Relaxed structures: Pnma SrNbO3(101) on Fm-3m SrO(100)

1 cell of SrNbO3(101) on 5 of SrO(100), with [010] along [01-3]; the film is strained by +1.4% and +1.1% in the plane and −0.5% along its normal. The learned potential PET-MAD placed the film on the substrate, for up to three pairs of terminations. DFT then relaxed up to 6 Å on each side of the interface, with the rest of the substrate held and the rest of the film rigid, and the same atoms of each slab alone.

The interface (12 Nb, 71 O and 47 Sr atoms), relaxed in r2SCAN+rVV10:
130
Lattice="3.6408 7.2816 0 -7.2816 3.6408 0 0 0 40.96" pbc="T T F"
Sr 0 0 6.545
Sr -3.641 3.641 6.545
Sr 0 3.641 6.545
Sr -3.641 7.282 6.545
Sr 0 7.282 6.545
O -1.821 1.816 6.616
O -5.462 5.457 6.616
O -1.822 5.457 6.616
O 1.819 5.457 6.616
O -1.822 9.098 6.616
O -0.001 0.001 9.096
Sr -1.82 1.822 9.095
O -3.642 3.642 9.096
O -0.001 3.642 9.096
Sr -5.461 5.463 9.095
Sr -1.82 5.463 9.095
Sr 1.821 5.463 9.095
O -3.642 7.283 9.096
O -0.001 7.283 9.096
Sr -1.82 9.104 9.095
Sr 0 0 11.676
O -1.82 1.82 11.676
Sr -3.641 3.641 11.676
Sr 0 3.641 11.676
O -5.461 5.461 11.676
O -1.82 5.461 11.676
O 1.82 5.461 11.676
Sr -3.641 7.282 11.676
Sr 0 7.282 11.676
O -1.82 9.102 11.676
O 0 0 14.251
Sr -1.82 1.82 14.251
O -3.641 3.641 14.251
O 0 3.641 14.251
Sr -5.461 5.461 14.251
Sr -1.82 5.461 14.251
Sr 1.82 5.461 14.251
O -3.641 7.282 14.251
O 0 7.282 14.251
Sr -1.82 9.102 14.251
Sr 0 0 16.825
O -1.82 1.82 16.825
Sr -3.641 3.641 16.825
Sr 0 3.641 16.825
O -5.461 5.461 16.825
O -1.82 5.461 16.825
O 1.82 5.461 16.825
Sr -3.641 7.282 16.825
Sr 0 7.282 16.825
O -1.82 9.102 16.825
Sr -1.815 9.101 19.29
Sr -1.812 1.893 19.434
O 0.001 3.636 19.373
O -3.638 3.711 19.394
Sr -1.74 5.449 19.435
Sr 1.808 5.383 19.428
Sr -5.539 5.468 19.428
O -3.645 7.21 19.389
O 0.075 7.279 19.398
O 3.571 7.28 19.393
O -1.817 9.1 21.629
Sr -3.909 3.748 21.92
Sr -3.363 7.183 21.904
Sr 0.097 7.55 21.934
Sr -3.746 10.634 21.917
O -2.092 2.183 22.22
O 2.079 5.065 22.221
O -5.851 5.182 22.228
O -1.445 5.722 22.184
Sr -0.004 3.629 22.544
O -4.449 3.603 24.345
O -2.855 7.278 24.34
Nb -2.607 2.472 24.399
Nb -6.127 4.656 24.403
Nb -1.185 6.213 24.39
O -0.031 8.067 24.41
Nb -4.685 8.424 24.404
O -3.63 10.102 24.353
O -1.813 4.351 24.506
O -0.748 1.797 24.6
O 0.731 5.446 24.596
O -5.481 6.527 24.605
Sr -1.81 9.071 26.137
O -2.829 2.681 26.385
Sr -0.033 3.634 26.422
O -6.191 4.377 26.396
Sr -3.677 5.449 26.39
O -1.174 6.375 26.392
Sr 1.811 7.27 26.359
O -4.401 8.342 26.395
O -0.933 1.728 28.221
O 0.906 5.516 28.217
O -5.508 6.396 28.223
Nb -2.752 2.679 28.345
Nb -6.356 4.535 28.346
Nb -0.948 6.365 28.345
Nb -4.565 8.197 28.345
O -0.095 8.199 28.294
O -1.781 4.484 28.47
O -4.517 3.687 28.57
O -2.791 7.203 28.573
O -3.599 9.981 28.557
Sr 1.855 7.24 30.24
Sr -0.061 3.644 30.324
Sr -3.708 5.471 30.349
Sr -1.787 9.062 30.285
O -2.653 2.461 30.373
O -6.476 4.79 30.369
O -0.662 6.433 30.373
O -4.832 8.1 30.369
O -1.847 4.543 32.111
O -3.729 10.035 32.111
O -4.588 3.578 32.163
O -2.718 7.319 32.154
Nb -2.752 2.702 32.376
Nb -6.378 4.55 32.375
Nb -0.917 6.372 32.375
Nb -4.569 8.167 32.375
O -5.419 6.33 32.547
O -0.901 1.854 32.551
O 0.875 5.403 32.557
O 0.025 8.158 32.584
Sr 2.076 7.135 34.097
Sr -1.843 9.094 34.134
Sr -0.322 3.78 34.159
Sr -3.648 5.444 34.166
O -2.794 3.104 34.322
O -6.347 4.147 34.312
O -1.271 6.155 34.32
O -4.23 8.364 34.313

The strained slab of Pnma SrNbO3(101) alone (12 Nb, 36 O and 12 Sr atoms), relaxed in r2SCAN+rVV10:
60
Lattice="3.6408 7.2816 0 -7.2816 3.6408 0 0 0 23.04" pbc="T T F"
O -4.568 3.624 6.524
O -1.832 4.529 6.537
O -2.749 7.262 6.522
O -3.668 9.998 6.538
Nb -2.754 2.736 6.639
Nb -6.386 4.515 6.638
Nb -0.95 6.344 6.639
Nb -4.552 8.181 6.639
O -0.928 1.803 6.686
O 0.891 5.442 6.688
O -5.483 6.355 6.674
O -0.017 8.173 6.674
Sr -0.021 3.625 8.45
Sr -3.685 5.456 8.43
Sr 1.796 7.267 8.425
Sr -1.823 9.076 8.407
O -2.811 2.857 8.545
O -6.317 4.385 8.544
O -1.086 6.317 8.546
O -4.405 8.201 8.544
O -0.961 1.725 10.384
O 0.933 5.513 10.379
O -5.533 6.378 10.392
O -0.101 8.213 10.408
Nb -2.744 2.706 10.528
Nb -6.383 4.537 10.525
Nb -0.922 6.351 10.528
Nb -4.571 8.164 10.525
O -4.53 3.687 10.701
O -1.763 4.493 10.672
O -2.779 7.191 10.707
O -3.588 9.957 10.683
Sr 1.858 7.232 12.408
O -2.65 2.453 12.541
Sr -0.057 3.637 12.492
O -6.473 4.782 12.538
Sr -3.704 5.464 12.517
O -0.659 6.426 12.541
O -4.829 8.093 12.537
Sr -1.784 9.055 12.453
O -4.585 3.57 14.332
O -1.844 4.535 14.28
O -2.714 7.312 14.322
O -3.726 10.027 14.279
Nb -2.748 2.695 14.544
Nb -6.375 4.542 14.543
Nb -0.913 6.365 14.543
Nb -4.565 8.159 14.543
O -0.897 1.846 14.719
O 0.878 5.395 14.726
O -5.415 6.322 14.715
O 0.029 8.15 14.753
Sr -0.319 3.773 16.327
Sr -3.645 5.436 16.335
Sr 2.079 7.127 16.266
Sr -1.84 9.086 16.302
O -2.79 3.096 16.49
O -6.343 4.139 16.481
O -1.268 6.147 16.488
O -4.227 8.356 16.481

The interface (12 Nb, 71 O and 47 Sr atoms), relaxed in r2SCAN+rVV10:
130
Lattice="3.6408 7.2816 0 -7.2816 3.6408 0 0 0 40.96" pbc="T T F"
Sr 0 0 6.514
Sr -3.641 3.641 6.514
Sr 0 3.641 6.514
Sr -3.641 7.282 6.514
Sr 0 7.282 6.514
O -1.821 1.816 6.584
O -5.462 5.457 6.584
O -1.822 5.457 6.584
O 1.819 5.457 6.584
O -1.822 9.098 6.584
O -0.001 0.001 9.065
Sr -1.82 1.822 9.064
O -3.642 3.642 9.065
O -0.001 3.642 9.065
Sr -5.461 5.463 9.064
Sr -1.82 5.463 9.064
Sr 1.821 5.463 9.064
O -3.642 7.283 9.065
O -0.001 7.283 9.065
Sr -1.82 9.104 9.064
Sr 0 0 11.645
O -1.82 1.82 11.645
Sr -3.641 3.641 11.645
Sr 0 3.641 11.645
O -5.461 5.461 11.645
O -1.82 5.461 11.645
O 1.82 5.461 11.645
Sr -3.641 7.282 11.645
Sr 0 7.282 11.645
O -1.82 9.102 11.645
O 0 0 14.22
Sr -1.82 1.82 14.22
O -3.641 3.641 14.22
O 0 3.641 14.22
Sr -5.461 5.461 14.22
Sr -1.82 5.461 14.22
Sr 1.82 5.461 14.22
O -3.641 7.282 14.22
O 0 7.282 14.22
Sr -1.82 9.102 14.22
Sr 0 0 16.794
O -1.82 1.82 16.794
Sr -3.641 3.641 16.794
Sr 0 3.641 16.794
O -5.461 5.461 16.794
O -1.82 5.461 16.794
O 1.82 5.461 16.794
Sr -3.641 7.282 16.794
Sr 0 7.282 16.794
O -1.82 9.102 16.794
Sr -1.851 5.434 19.319
O 0.003 0.019 19.354
Sr -1.792 1.833 19.374
O -3.653 3.58 19.385
O 0.064 3.636 19.371
Sr -5.427 5.426 19.379
Sr 1.85 5.496 19.381
O -3.673 7.269 19.424
O -0.017 7.321 19.371
Sr -1.879 9.107 19.376
O -1.734 5.368 21.695
Sr 0.14 3.736 21.806
Sr -0.162 7.305 21.776
O 1.674 5.726 21.946
Sr 0.004 0.076 21.987
O -1.663 1.968 21.977
Sr -3.576 3.51 21.976
O -5.339 5.372 21.995
O -1.979 9.002 21.972
Sr -3.63 7.118 22.055
O 0.02 0.156 24.46
O -3.784 2.645 24.458
O -2.387 6.123 24.498
O -5.113 7.686 24.482
Sr 1.298 6.464 24.567
Sr -2.573 8.756 24.645
Sr -1.219 3.002 24.729
Sr -4.738 5.077 24.719
O -0.06 5.009 26.073
O -1.94 1.225 26.243
O 0.753 2.264 26.293
O -1.032 7.76 26.336
Nb -3.701 2.246 26.443
Nb 1.755 4.027 26.439
Nb -1.892 5.908 26.366
Nb -0.073 0.412 26.479
O -5.498 3.221 26.638
O -2.688 4.042 26.564
O 2.714 5.838 26.602
O -3.768 6.705 26.79
O -0.186 0.625 28.416
O -3.593 2.079 28.404
O 1.455 4.07 28.396
O -1.617 5.909 28.377
Sr 0.848 6.789 28.517
Sr -2.766 8.575 28.491
Sr -1.027 3.213 28.606
Sr -4.633 4.99 28.57
O -5.581 3.074 30.267
O -2.888 4.12 30.292
O 2.559 5.947 30.315
O -3.667 6.902 30.26
Nb -0.076 0.441 30.424
Nb -3.71 2.25 30.425
Nb 1.742 4.078 30.424
Nb -1.885 5.899 30.425
O 0.952 2.199 30.514
O -0.896 7.674 30.533
O -1.843 1.447 30.565
O -0.122 4.888 30.572
O -0.017 0.313 32.416
O -3.772 2.377 32.415
O 1.881 4.102 32.414
O -2.03 5.871 32.414
Sr 0.841 6.804 32.53
Sr -2.787 8.619 32.549
Sr -0.99 3.17 32.568
Sr -4.644 4.994 32.587
Nb -0.074 0.425 34.338
O -1.899 1.345 34.294
Nb -3.721 2.276 34.338
O 0.832 2.26 34.305
Nb 1.761 4.093 34.338
O -0.072 4.998 34.291
Nb -1.91 5.901 34.337
O -0.987 7.721 34.303
O -5.537 3.17 34.413
O -2.802 4.078 34.401
O 2.653 5.901 34.403
O -3.716 6.812 34.415

The strained slab of Pnma SrNbO3(101) alone (12 Nb, 36 O and 12 Sr atoms), relaxed in r2SCAN+rVV10:
60
Lattice="3.6408 7.2816 0 -7.2816 3.6408 0 0 0 23.04" pbc="T T F"
O -0.083 0.1 6.553
O -3.694 2.575 6.554
O 2.009 4.277 6.553
O -2.142 5.685 6.555
Sr -1.167 3.254 6.793
Sr -4.546 4.945 6.78
Sr 1.031 6.707 6.781
Sr -2.874 8.659 6.771
O 0.827 2.257 8.275
O -0.061 4.994 8.347
O -0.988 7.716 8.286
O -1.895 1.326 8.35
Nb -0.064 0.445 8.488
Nb -3.713 2.237 8.489
Nb 1.742 4.057 8.489
Nb -1.881 5.901 8.49
O -5.522 3.174 8.647
O -2.767 4.054 8.727
O 2.657 5.893 8.726
O -3.716 6.787 8.652
O -0.13 0.646 10.469
O -3.642 2.026 10.47
O 1.537 3.991 10.469
O -1.665 5.968 10.47
Sr -4.647 4.995 10.64
Sr 0.868 6.79 10.623
Sr -2.786 8.616 10.6
Sr -1.021 3.181 10.67
O -5.572 3.064 12.342
O -3.659 6.892 12.336
O -2.88 4.111 12.368
O 2.567 5.937 12.39
Nb -0.067 0.431 12.5
Nb -3.702 2.24 12.5
Nb 1.75 4.068 12.5
Nb -1.877 5.889 12.5
O -1.835 1.437 12.64
O 0.961 2.189 12.589
O -0.114 4.878 12.648
O -0.887 7.664 12.609
O -0.009 0.303 14.491
O -3.763 2.367 14.49
O 1.89 4.092 14.49
O -2.022 5.861 14.49
Sr -0.982 3.161 14.644
Sr 0.849 6.795 14.605
Sr -2.778 8.609 14.624
Sr -4.636 4.985 14.662
Nb -0.066 0.415 16.414
O -1.89 1.336 16.369
Nb -3.713 2.267 16.413
O 0.84 2.251 16.381
Nb 1.769 4.083 16.414
O -0.064 4.988 16.367
Nb -1.902 5.891 16.412
O -0.978 7.711 16.379
O -5.528 3.161 16.488
O -2.793 4.068 16.477
O 2.662 5.891 16.478
O -3.708 6.803 16.491

The interface (12 Nb, 71 O and 47 Sr atoms), relaxed in r2SCAN+rVV10:
130
Lattice="3.6408 7.2816 0 -7.2816 3.6408 0 0 0 43.2" pbc="T T F"
Sr 0 0 6.827
Sr -3.641 3.641 6.827
Sr 0 3.641 6.827
Sr -3.641 7.282 6.827
Sr 0 7.282 6.827
O -1.821 1.816 6.898
O -5.462 5.457 6.898
O -1.822 5.457 6.898
O 1.819 5.457 6.898
O -1.822 9.098 6.898
O -0.001 0.001 9.378
Sr -1.82 1.822 9.377
O -3.642 3.642 9.378
O -0.001 3.642 9.378
Sr -5.461 5.463 9.377
Sr -1.82 5.463 9.377
Sr 1.821 5.463 9.377
O -3.642 7.283 9.378
O -0.001 7.283 9.378
Sr -1.82 9.104 9.377
Sr 0 0 11.959
O -1.82 1.82 11.959
Sr -3.641 3.641 11.959
Sr 0 3.641 11.959
O -5.461 5.461 11.959
O -1.82 5.461 11.959
O 1.82 5.461 11.959
Sr -3.641 7.282 11.959
Sr 0 7.282 11.959
O -1.82 9.102 11.959
O 0 0 14.533
Sr -1.82 1.82 14.533
O -3.641 3.641 14.533
O 0 3.641 14.533
Sr -5.461 5.461 14.533
Sr -1.82 5.461 14.533
Sr 1.82 5.461 14.533
O -3.641 7.282 14.533
O 0 7.282 14.533
Sr -1.82 9.102 14.533
Sr 0 0 17.107
O -1.82 1.82 17.107
Sr -3.641 3.641 17.107
Sr 0 3.641 17.107
O -5.461 5.461 17.107
O -1.82 5.461 17.107
O 1.82 5.461 17.107
Sr -3.641 7.282 17.107
Sr 0 7.282 17.107
O -1.82 9.102 17.107
Sr -1.824 5.46 19.642
Sr -1.832 1.82 19.692
O -3.634 3.614 19.678
O -0.007 3.608 19.727
Sr 1.795 5.436 19.667
Sr -5.441 5.477 19.689
O -3.641 7.297 19.724
O -0.013 7.307 19.672
Sr -1.811 9.093 19.69
O -3.639 10.919 19.656
O -1.827 5.461 22.044
O 1.799 5.448 22.112
Sr -3.647 10.896 22.06
O -5.472 5.447 22.198
Sr -0.107 7.196 22.242
O -1.761 1.699 22.346
Sr -3.532 3.716 22.252
Sr 0.017 3.668 22.319
Sr -3.673 7.264 22.336
O -1.853 9.208 22.334
O -3.025 3.357 24.663
O -0.605 7.574 24.662
Sr -1.877 1.099 24.818
Sr -1.708 9.759 24.83
O -7.18 3.71 26.275
O -0.821 2.757 26.401
Nb -2.638 3.7 26.474
O 1.043 6.333 26.504
Nb -0.828 7.215 26.495
Nb -6.284 5.47 26.648
Nb -4.523 9.052 26.607
O -4.524 4.535 26.736
O -1.753 5.467 26.652
O -2.61 8.201 26.669
O -5.35 7.287 26.806
O -3.528 1.804 26.853
Sr 0.045 4.55 28.428
O 0.706 1.808 28.532
Sr -3.472 6.37 28.462
O -4.352 9.434 28.52
Sr -1.811 0.97 28.6
Sr -5.346 2.718 28.581
O -2.438 3.671 28.557
O -0.692 7.118 28.568
O -4.396 4.676 30.328
O -2.665 8.139 30.338
O -3.607 1.894 30.386
O 1.831 3.727 30.409
Nb -2.621 3.677 30.524
Nb -6.261 5.498 30.524
Nb -0.801 7.318 30.524
Nb -4.441 9.139 30.524
O -7.069 3.625 30.64
O -0.845 2.678 30.718
O -1.633 5.457 30.662
O 1.065 6.496 30.71
O -2.844 3.597 32.506
Sr 0.092 4.593 32.507
O -6.039 5.576 32.501
Sr -3.459 6.369 32.504
O -0.867 7.538 32.508
O -4.379 8.911 32.503
Sr -1.811 0.995 32.603
Sr -5.328 2.751 32.614
O -1.735 5.508 34.15
O -7.196 3.688 34.3
O -0.756 2.811 34.403
Nb -6.266 5.471 34.435
O 1.01 6.348 34.409
Nb -4.426 9.162 34.434
O -3.511 1.846 34.512
Nb -2.658 3.638 34.604
O -4.465 4.612 34.592
O -5.343 7.311 34.587
Nb -0.793 7.374 34.605
O -2.657 8.233 34.592
Sr -0.001 4.645 36.218
Sr -3.383 6.332 36.249
O -2.355 4.098 36.381
O -0.98 6.851 36.38

The strained slab of Pnma SrNbO3(101) alone (12 Nb, 36 O and 12 Sr atoms), relaxed in r2SCAN+rVV10:
60
Lattice="3.6408 7.2816 0 -7.2816 3.6408 0 0 0 25.6" pbc="T T F"
O -2.902 3.187 6.944
O -0.654 7.681 6.943
Sr 1.773 8.21 7.088
Sr -1.63 9.912 7.13
O -0.799 2.658 8.72
Nb -2.606 3.63 8.716
O 1.029 6.318 8.724
Nb -0.831 7.179 8.715
O -3.545 10.868 8.662
O -4.5 4.476 8.925
Nb -6.274 5.45 8.91
O -1.736 5.413 8.88
O -2.646 8.187 8.92
Nb -4.486 9.022 8.91
O -5.362 7.226 9.097
O 0.1 9.045 9.165
Sr 0.05 4.522 10.724
Sr -3.464 6.278 10.735
O 0.736 1.643 10.817
O -2.439 3.634 10.834
O 2.765 5.694 10.817
O -0.743 7.045 10.834
Sr 1.818 8.186 10.86
Sr -1.724 9.959 10.852
O -4.424 4.592 12.604
O -2.693 8.055 12.613
O 1.804 3.643 12.684
O 0.007 9.092 12.662
Nb -2.648 3.593 12.8
Nb -6.288 5.414 12.799
Nb -0.828 7.234 12.8
Nb -4.468 9.055 12.8
O -1.66 5.373 12.938
O -3.456 10.823 12.916
O -0.872 2.594 12.994
O 1.038 6.412 12.986
O -2.871 3.513 14.782
Sr 0.065 4.509 14.783
O -6.067 5.492 14.777
Sr -3.486 6.285 14.78
O -0.894 7.454 14.783
O -4.406 8.827 14.779
Sr 1.803 8.193 14.879
Sr -1.715 9.949 14.89
O -1.762 5.424 16.426
O -3.582 10.886 16.576
O -0.784 2.727 16.678
Nb -6.294 5.387 16.71
O 0.983 6.264 16.685
Nb -4.453 9.078 16.709
O 0.102 9.044 16.788
Nb -2.685 3.554 16.88
O -4.492 4.528 16.868
O -5.37 7.228 16.863
Nb -0.821 7.29 16.88
O -2.684 8.149 16.868
Sr -0.029 4.562 18.494
Sr -3.41 6.248 18.525
O -2.382 4.015 18.657
O -1.008 6.767 18.656
